Relaxed surfaces of Pd5Si2 (C2/c)

Miller indices refer to the conventional cell with roughly a = 13.1 Å, b = 5.8 Å, c = 5.6 Å, beta = 97.7°. A slab's termination, or an adsorbate's site, needn't be the most stable one. Unless it was free, the lattice is the bulk crystal's, which may come from another functional.

A (111) slab with O added as an adsorbate (1 O, 30 Pd and 12 Si atoms), relaxed in r2SCAN with the first 21 atoms held:
43
Lattice="7.0853 0 0 -1.6871 7.8385 0 0 0 24.8345" pbc="T T F"
Pd 2.922 2.141 6.078
Pd 5.578 4.058 6.173
Pd 1.178 7.046 6.363
Si 0.496 4.826 7.03
Pd 2.947 4.893 7.112
Si 1.297 0.801 7.198
Pd 5.616 6.551 7.441
Si 3.276 7.176 7.493
Pd 6.065 1.378 7.598
Si 4.26 3.02 7.768
Pd 1.292 2.942 8.233
Pd 3.416 0.919 8.572
Pd 5.989 4.102 9.013
Pd 1.053 6.079 9.003
Pd 0.829 0.391 9.684
Pd 3.833 6.294 9.651
Pd 3.442 3.498 10.006
Pd 5.391 1.451 10.493
Si 2.67 1.311 10.818
Pd 0.823 3.01 11.027
Si 1.915 5.109 10.957
Pd -0.481 5.776 11.313
Si 5.53 3.669 11.362
Si 4.754 7.465 11.556
Pd 2.098 7.326 11.846
Pd 3.997 5.259 12.33
Pd 1.229 0.557 12.639
Pd 3.596 2.487 12.66
Pd 6.362 2.672 13.326
Pd 1.386 4.698 13.301
Pd 5.777 0.02 13.858
Pd -0.971 5.926 14.184
Si 3.132 5.736 14.507
Pd 1.39 7.422 14.645
Si 4.168 1.618 14.816
Pd 1.789 2.23 14.822
Pd 4.469 3.882 15.158
Si -0.157 3.972 15.241
Si 0.886 0.109 15.389
Pd 6.21 1.858 16.051
Pd 1.817 4.756 16.134
Pd 4.205 6.521 16.33
O 0.353 0.157 16.914

A (111) slab with O added as an adsorbate (1 O, 30 Pd and 12 Si atoms), relaxed in r2SCAN with the first 21 atoms held:
43
Lattice="7.0853 0 0 -1.6871 7.8385 0 0 0 24.8345" pbc="T T F"
Pd 2.922 2.141 6.078
Pd 5.578 4.058 6.173
Pd 1.178 7.046 6.363
Si 0.496 4.826 7.03
Pd 2.947 4.893 7.112
Si 1.297 0.801 7.198
Pd 5.616 6.551 7.441
Si 3.276 7.176 7.493
Pd 6.065 1.378 7.598
Si 4.26 3.02 7.768
Pd 1.292 2.942 8.233
Pd 3.416 0.919 8.572
Pd 5.989 4.102 9.013
Pd 1.053 6.079 9.003
Pd 0.829 0.391 9.684
Pd 3.833 6.294 9.651
Pd 3.442 3.498 10.006
Pd 5.391 1.451 10.493
Si 2.67 1.311 10.818
Pd 0.823 3.01 11.027
Si 1.915 5.109 10.957
Pd -0.516 5.743 11.325
Si 5.509 3.624 11.404
Si 4.744 7.429 11.518
Pd 2.045 7.308 11.787
Pd 3.968 5.22 12.314
Pd 1.173 0.574 12.606
Pd 3.738 2.288 12.739
Pd 1.391 4.896 13.348
Pd -0.585 2.774 13.355
Pd 5.624 0.208 13.688
Pd -1.125 6.004 14.253
Si 3.296 5.837 14.527
Pd 1.316 7.492 14.574
Pd 1.895 2.366 14.87
Si 0.688 0.36 15.068
Pd 4.511 3.818 15.073
Si -0.061 4.136 15.224
Si 4.006 1.544 15.557
Pd 6.457 2.032 16.104
Pd 1.963 4.847 16.129
Pd 4.229 7.103 16.252
O 4.626 0.986 16.948

A (111) slab with O2H added as an adsorbate (1 H, 2 O, 30 Pd and 12 Si atoms), relaxed in r2SCAN with the first 21 atoms held:
45
Lattice="7.0853 0 0 -1.6871 7.8385 0 0 0 24.8345" pbc="T T F"
Pd 2.922 2.141 6.078
Pd 5.578 4.058 6.173
Pd 1.178 7.046 6.363
Si 0.496 4.826 7.03
Pd 2.947 4.893 7.112
Si 1.297 0.801 7.198
Pd 5.616 6.551 7.441
Si 3.276 7.176 7.493
Pd 6.065 1.378 7.598
Si 4.26 3.02 7.768
Pd 1.292 2.942 8.233
Pd 3.416 0.919 8.572
Pd 5.989 4.102 9.013
Pd 1.053 6.079 9.003
Pd 0.829 0.391 9.684
Pd 3.833 6.294 9.651
Pd 3.442 3.498 10.006
Pd 5.391 1.451 10.493
Si 2.67 1.311 10.818
Pd 0.823 3.01 11.027
Si 1.915 5.109 10.957
Pd -0.484 5.768 11.339
Si 5.518 3.665 11.366
Si 4.782 7.462 11.532
Pd 2.056 7.316 11.813
Pd 3.99 5.27 12.322
Pd 1.238 0.57 12.629
Pd 3.605 2.465 12.687
Pd 6.392 2.686 13.302
Pd 1.375 4.734 13.321
Pd 5.668 0.056 13.737
Pd -1.036 6 14.256
Si 3.161 5.773 14.509
Pd 1.338 7.391 14.655
Si 4.11 1.594 14.877
Pd 1.764 2.141 14.892
Pd 4.477 3.895 15.151
Si -0.16 3.991 15.224
Si 0.877 0.056 15.726
Pd 6.242 1.774 15.914
Pd 1.873 4.666 16.109
Pd 4.16 6.768 16.296
O -0.239 7.596 17.323
O -1.382 7.083 18.129
H -1.06 6.186 18.303

A (111) slab with O2H added as an adsorbate (1 H, 2 O, 30 Pd and 12 Si atoms), relaxed in r2SCAN with the first 21 atoms held:
45
Lattice="7.0853 0 0 -1.6871 7.8385 0 0 0 24.8345" pbc="T T F"
Pd 2.922 2.141 6.078
Pd 5.578 4.058 6.173
Pd 1.178 7.046 6.363
Si 0.496 4.826 7.03
Pd 2.947 4.893 7.112
Si 1.297 0.801 7.198
Pd 5.616 6.551 7.441
Si 3.276 7.176 7.493
Pd 6.065 1.378 7.598
Si 4.26 3.02 7.768
Pd 1.292 2.942 8.233
Pd 3.416 0.919 8.572
Pd 5.989 4.102 9.013
Pd 1.053 6.079 9.003
Pd 0.829 0.391 9.684
Pd 3.833 6.294 9.651
Pd 3.442 3.498 10.006
Pd 5.391 1.451 10.493
Si 2.67 1.311 10.818
Pd 0.823 3.01 11.027
Si 1.915 5.109 10.957
Pd -0.477 5.763 11.305
Si 5.537 3.648 11.397
Si 4.769 7.452 11.502
Pd 2.041 7.319 11.834
Pd 4.011 5.277 12.316
Pd 1.197 0.542 12.646
Pd 3.599 2.472 12.669
Pd 1.451 4.694 13.296
Pd 6.383 2.777 13.412
Pd 5.699 0.051 13.738
Pd -0.919 5.783 14.165
Si 3.201 5.796 14.519
Pd 1.343 7.416 14.701
Si 4.092 1.605 14.821
Pd 1.744 2.271 14.884
Si 0.711 0.143 15.108
Pd 4.434 3.868 15.178
Si -0.206 3.963 15.521
Pd 6.158 1.652 15.992
Pd 1.905 4.886 16.134
Pd 4.538 6.6 16.259
O -0.071 4.288 17.253
O -0.304 2.989 17.984
H 0.614 2.741 18.174

A (111) slab (30 Pd and 12 Si atoms), relaxed in r2SCAN with the first 21 atoms held:
42
Lattice="7.0853 0 0 -1.6871 7.8385 0 0 0 24.8345" pbc="T T F"
Pd 2.922 2.141 6.078
Pd 5.578 4.058 6.173
Pd 1.178 7.046 6.363
Si 0.496 4.826 7.03
Pd 2.947 4.893 7.112
Si 1.297 0.801 7.198
Pd 5.616 6.551 7.441
Si 3.276 7.176 7.493
Pd 6.065 1.378 7.598
Si 4.26 3.02 7.768
Pd 1.292 2.942 8.233
Pd 3.416 0.919 8.572
Pd 5.989 4.102 9.013
Pd 1.053 6.079 9.003
Pd 0.829 0.391 9.684
Pd 3.833 6.294 9.651
Pd 3.442 3.498 10.006
Pd 5.391 1.451 10.493
Si 2.67 1.311 10.818
Pd 0.823 3.01 11.027
Si 1.915 5.109 10.957
Pd -0.476 5.759 11.305
Si 5.518 3.661 11.38
Si 4.76 7.456 11.519
Pd 2.042 7.317 11.844
Pd 3.992 5.273 12.331
Pd 1.206 0.535 12.652
Pd 3.594 2.476 12.68
Pd 6.38 2.688 13.332
Pd 1.445 4.66 13.32
Pd 5.704 0.009 13.768
Pd -0.938 5.824 14.096
Si 3.164 5.754 14.57
Pd 1.362 7.389 14.734
Si 4.153 1.589 14.831
Pd 1.815 2.213 14.894
Si 0.732 0.127 15.137
Pd 4.479 3.874 15.203
Si -0.157 3.944 15.31
Pd 6.251 1.724 15.971
Pd 1.851 4.706 16.161
Pd 4.528 6.606 16.257

A (111) slab with CO added as an adsorbate (1 C, 1 O, 30 Pd and 12 Si atoms), relaxed in r2SCAN with the first 21 atoms held:
44
Lattice="7.0853 0 0 -1.6871 7.8385 0 0 0 24.8345" pbc="T T F"
Pd 2.922 2.141 6.078
Pd 5.578 4.058 6.173
Pd 1.178 7.046 6.363
Si 0.496 4.826 7.03
Pd 2.947 4.893 7.112
Si 1.297 0.801 7.198
Pd 5.616 6.551 7.441
Si 3.276 7.176 7.493
Pd 6.065 1.378 7.598
Si 4.26 3.02 7.768
Pd 1.292 2.942 8.233
Pd 3.416 0.919 8.572
Pd 5.989 4.102 9.013
Pd 1.053 6.079 9.003
Pd 0.829 0.391 9.684
Pd 3.833 6.294 9.651
Pd 3.442 3.498 10.006
Pd 5.391 1.451 10.493
Si 2.67 1.311 10.818
Pd 0.823 3.01 11.027
Si 1.915 5.109 10.957
Pd -0.451 5.759 11.346
Si 5.536 3.652 11.368
Si 4.776 7.469 11.522
Pd 2.057 7.319 11.846
Pd 4.012 5.26 12.281
Pd 1.214 0.527 12.671
Pd 3.535 2.487 12.695
Pd 6.346 2.638 13.311
Pd 1.417 4.587 13.345
Pd 4.045 7.803 13.801
Pd -0.96 5.797 14.176
Si 3.163 5.695 14.428
Pd 1.352 7.363 14.712
Si 4.151 1.555 14.806
Pd 1.802 2.191 14.942
Si 0.72 0.074 15.211
Pd 4.483 3.828 15.203
Si -0.099 3.869 15.305
Pd 6.238 1.678 15.971
Pd 1.947 4.806 16.21
Pd 4.254 6.505 16.336
C 3.158 5.509 17.749
O 3.208 5.401 18.898

A (111) slab with CO added as an adsorbate (1 C, 1 O, 30 Pd and 12 Si atoms), relaxed in r2SCAN with the first 21 atoms held:
44
Lattice="7.0853 0 0 -1.6871 7.8385 0 0 0 24.8345" pbc="T T F"
Pd 2.922 2.141 6.078
Pd 5.578 4.058 6.173
Pd 1.178 7.046 6.363
Si 0.496 4.826 7.03
Pd 2.947 4.893 7.112
Si 1.297 0.801 7.198
Pd 5.616 6.551 7.441
Si 3.276 7.176 7.493
Pd 6.065 1.378 7.598
Si 4.26 3.02 7.768
Pd 1.292 2.942 8.233
Pd 3.416 0.919 8.572
Pd 5.989 4.102 9.013
Pd 1.053 6.079 9.003
Pd 0.829 0.391 9.684
Pd 3.833 6.294 9.651
Pd 3.442 3.498 10.006
Pd 5.391 1.451 10.493
Si 2.67 1.311 10.818
Pd 0.823 3.01 11.027
Si 1.915 5.109 10.957
Pd -0.485 5.767 11.311
Si 5.523 3.66 11.377
Si 4.767 7.456 11.519
Pd 2.04 7.319 11.845
Pd 3.98 5.263 12.314
Pd 1.207 0.559 12.652
Pd 3.62 2.46 12.69
Pd 6.382 2.717 13.345
Pd 1.391 4.715 13.315
Pd 5.684 0.05 13.771
Pd -1.007 5.91 14.131
Si 3.142 5.771 14.509
Pd 1.344 7.445 14.753
Si 4.168 1.628 14.886
Pd 1.827 2.286 14.884
Si 0.722 0.214 15.145
Pd 4.465 3.932 15.199
Si -0.157 4.024 15.293
Pd 6.273 1.831 16.001
Pd 1.841 4.802 16.158
Pd 4.319 6.826 16.319
C 4.535 6.695 18.239
O 4.655 6.556 19.363

A (111) slab (30 Pd and 12 Si atoms), relaxed in r2SCAN:
42
Lattice="7.0853 0 0 -1.6871 7.8385 0 0 0 24.8345" pbc="T T F"
Pd 2.918 2.148 7.328
Pd 5.577 4.059 7.425
Pd 1.177 7.05 7.614
Si 0.495 4.829 8.281
Si 1.295 0.805 8.448
Pd 2.945 4.897 8.359
Pd 5.615 6.554 8.69
Si 3.275 7.18 8.744
Pd 6.063 1.382 8.849
Si 4.257 3.025 9.02
Pd 1.292 2.946 9.483
Pd 3.415 0.922 9.822
Pd 5.989 4.104 10.264
Pd 1.053 6.082 10.253
Pd 0.829 0.392 10.934
Pd 3.834 6.294 10.9
Pd 3.442 3.497 11.258
Pd 5.39 1.451 11.743
Si 2.67 1.311 12.069
Si 1.914 5.109 12.205
Pd 0.822 3.01 12.276
Si 5.519 3.659 12.63
Pd -0.474 5.758 12.559
Si 4.763 7.457 12.766
Pd 2.043 7.317 13.092
Pd 3.992 5.271 13.577
Pd 1.206 0.537 13.9
Pd 3.6 2.474 13.934
Pd 6.381 2.686 14.581
Pd 1.445 4.664 14.571
Pd 5.705 0.008 15.013
Pd -0.944 5.822 15.351
Si 3.176 5.743 15.815
Pd 1.37 7.386 15.986
Si 4.158 1.588 16.09
Pd 1.818 2.214 16.145
Si 0.74 0.125 16.386
Pd 4.488 3.871 16.476
Si -0.146 3.939 16.554
Pd 6.257 1.718 17.221
Pd 1.856 4.709 17.41
Pd 4.516 6.62 17.506

A (11-1) slab (30 Pd and 12 Si atoms), relaxed in r2SCAN:
42
Lattice="7.0853 0 0 3.0402 7.4193 0 0 0 26.021" pbc="T T F"
Pd 2.369 4.05 7.636
Pd 4.523 1.759 7.728
Pd 7.342 0.853 7.973
Si 2.322 1.847 8.337
Si 3.604 5.929 8.349
Pd 8.324 6.558 8.44
Pd 5.558 6.965 9.123
Pd 5.111 4.065 9.237
Si 5.712 1.488 9.673
Pd 7.713 2.963 9.768
Si 7.053 5.243 9.908
Pd 2.679 4.886 10.264
Pd 3.24 2.026 10.494
Pd 0.545 0.372 11.013
Pd 7.838 7.232 11.132
Pd 5.166 5.532 11.669
Pd 5.799 2.552 11.881
Si 1.366 2.32 12.109
Pd 7.775 4.602 12.173
Si 2.806 5.969 12.316
Pd 3.265 3.572 12.926
Pd 2.81 0.629 13.095
Si 6.309 5.651 13.705
Pd 8.426 7.018 13.848
Si 4.709 1.881 13.912
Pd 7.361 1.648 14.14
Pd 3.949 6.088 14.352
Pd 8.363 4.388 14.889
Pd 5.53 3.829 15.008
Pd 2.835 2.174 15.527
Pd 6.436 6.734 15.757
Si 9.147 6.377 16.113
Pd 5.447 1.238 16.253
Si 7.448 2.713 16.348
Pd 0.964 0.136 16.784
Pd 3.557 4.655 16.898
Pd 7.877 5.062 17.581
Si 3.753 2.354 17.684
Si 5.511 5.691 17.672
Pd 5.818 3.347 18.048
Pd 1.552 2.442 18.294
Pd 3.706 0.15 18.385

A (11-2) slab (50 Pd and 20 Si atoms), relaxed in r2SCAN with the first 22 atoms held:
70
Lattice="7.0853 0 0 -1.6815 11.6435 0 0 0 25.7387" pbc="T T F"
Pd -0.788 8.42 10.832
Si -1.202 10.907 10.986
Pd 3.329 6.059 11.113
Si 0.637 6.428 11.083
Pd 6.463 3.264 12.13
Si 2.07 2.894 12.16
Si 2.227 10.06 12.257
Pd 3.494 0.903 12.411
Pd 5.866 6.075 12.76
Pd 1.472 7.89 12.771
Pd 4.324 11.263 12.764
Pd 1.422 5.047 12.975
Pd 4.274 8.42 12.967
Pd -0.119 10.235 12.979
Pd 3.934 3.763 13.328
Si 3.52 6.25 13.482
Pd 0.965 1.403 13.608
Si 5.358 1.772 13.578
Pd 2.418 10.251 14.626
Si 5.11 9.882 14.655
Si -0.137 5.403 14.752
Pd -0.551 7.891 14.906
Si 1.545 7.717 7.296
Si 1.275 0.601 7.482
Pd 6.024 1.17 7.647
Pd 1.034 10.176 7.593
Pd 3.591 8.884 7.721
Pd 0.977 2.935 7.769
Pd 5.279 3.87 7.815
Pd 0.73 5.644 7.954
Pd 3.46 6.127 8.018
Pd -0.761 7.966 8.037
Pd 3.275 1.375 8.419
Si 2.995 3.878 8.433
Si 3.046 11.052 8.524
Pd -1.457 10.55 8.666
Si 6.399 2.938 9.601
Si 4.485 7.529 9.585
Pd 1.732 7.954 9.655
Pd 5.847 5.541 9.964
Pd 1.324 4.256 10.255
Pd 1.139 10.762 10.308
Pd 5.481 0.864 10.361
Pd 1.213 1.438 10.44
Pd 3.963 3.231 10.503
Pd 3.755 9.659 10.489
Pd 3.465 1.436 15.236
Pd 1.991 6.652 15.25
Pd 6.215 3.229 15.299
Pd 1.947 3.803 15.378
Pd 4.607 5.548 15.431
Pd 6.104 0.411 15.483
Pd -0.1 10.77 15.774
Si 1.029 1.729 16.137
Pd 4.014 8.356 16.084
Si 1.261 8.781 16.154
Pd 0.118 5.76 17.072
Si 2.7 5.258 17.214
Si 4.433 0.789 17.306
Pd 4.153 3.292 17.32
Pd -0.578 8.345 17.701
Pd 2.287 10.184 17.721
Pd 5.017 10.666 17.784
Pd 2.149 0.797 17.924
Pd 6.451 1.731 17.969
Pd 2.156 7.426 18.017
Pd 1.404 3.496 18.092
Pd 4.713 6.134 18.145
Si 6.153 4.066 18.257
Si 4.202 8.593 18.443

A (20-1) slab (30 Pd and 12 Si atoms), relaxed in r2SCAN:
42
Lattice="5.7875 0 0 -2.8937 7.9395 0 0 0 26.4753" pbc="T T F"
Si 1.269 4.667 7.289
Pd -0.571 6.219 7.445
Pd 3.508 4.046 7.53
Pd 0.266 2.545 7.642
Pd 3.548 0.976 7.927
Si 1.288 0.397 7.963
Pd 2.407 6.615 8.082
Si 4.354 2.866 9.371
Pd 0.37 4.708 9.501
Pd 2.07 2.433 9.8
Pd -0.256 0.827 9.854
Pd -0.754 7.304 10.043
Pd 3.278 4.913 10.346
Si 1.52 6.704 10.293
Pd -0.477 3.026 11.594
Si 1.346 1.259 11.701
Pd 3.628 0.713 12.032
Pd 3.124 7.123 12.112
Pd 0.743 5.579 12.268
Si -1.542 5.045 12.493
Pd 2.484 3.245 12.617
Pd 0.409 1.419 13.858
Si 1.542 7.559 13.982
Pd -0.743 7.025 14.208
Pd -0.734 3.951 14.443
Pd 2.663 5.481 14.363
Si 1.548 3.406 14.775
Pd 3.371 1.639 14.881
Pd 2.509 7.691 16.129
Si -1.52 5.9 16.182
Pd 0.754 5.3 16.432
Pd 3.15 3.838 16.621
Pd 0.824 2.231 16.675
Pd -0.37 7.896 16.974
Si 4.327 1.798 17.104
Pd 3.381 5.989 18.394
Pd -0.654 3.689 18.549
Si 1.605 4.268 18.513
Pd 2.628 2.119 18.834
Pd 5.174 0.619 18.945
Pd 0.571 6.386 19.03
Si -1.269 7.937 19.187

A (311) slab (40 Pd and 16 Si atoms), relaxed in r2SCAN:
56
Lattice="8.018 0 0 -2.3498 9.2229 0 0 0 25.2054" pbc="T T F"
Pd 5.083 8.11 7.299
Si 7.273 1.161 7.455
Si 3.314 1.515 7.688
Pd 3.665 3.829 7.913
Pd 1.152 2.305 8.196
Pd 5.075 0.088 8.27
Pd 6.239 5.401 8.314
Pd 6.075 2.683 8.669
Pd -0.132 8.863 8.733
Pd 1.255 4.992 8.893
Pd 3.724 6.435 9.157
Si 1.585 7.36 9.207
Si 5.867 7.471 9.352
Pd 7.676 0.516 9.792
Pd 3.689 1.894 10.064
Si -0.643 4.127 10.066
Si 3.237 4.201 10.176
Pd -0.32 6.62 10.534
Pd 1.152 2.863 10.948
Pd 5.342 4.996 10.995
Pd 2.657 8.553 11.011
Pd 6.207 2.319 11.473
Pd 2.117 5.773 11.529
Pd 2.092 0.056 11.59
Pd 5.294 7.756 11.717
Si -0.016 0.986 12.2
Si 4.094 1.117 12.336
Pd 3.666 3.43 12.566
Pd -0.306 4.627 12.639
Si -0.734 6.941 12.869
Si 3.376 7.072 13.005
Pd 6.085 0.302 13.489
Pd 1.268 8.002 13.616
Pd 1.243 2.285 13.676
Pd 5.171 5.739 13.733
Pd 6.036 3.061 14.211
Pd -1.646 8.728 14.194
Pd 2.208 5.194 14.258
Pd 3.68 1.438 14.671
Si 0.124 3.857 15.029
Si 4.004 3.931 15.14
Pd -0.329 6.164 15.141
Pd 3.702 7.542 15.414
Si 5.512 0.587 15.853
Si 1.776 0.698 15.999
Pd -0.364 1.623 16.048
Pd 2.106 3.066 16.313
Pd 5.304 5.375 16.537
Pd 1.142 8.418 16.472
Pd 5.139 2.657 16.892
Pd -1.715 7.97 16.935
Pd 2.209 5.753 17.01
Pd -0.305 4.229 17.293
Si 0.046 6.543 17.517
Si 4.105 6.897 17.751
Pd 3.946 9.171 17.906
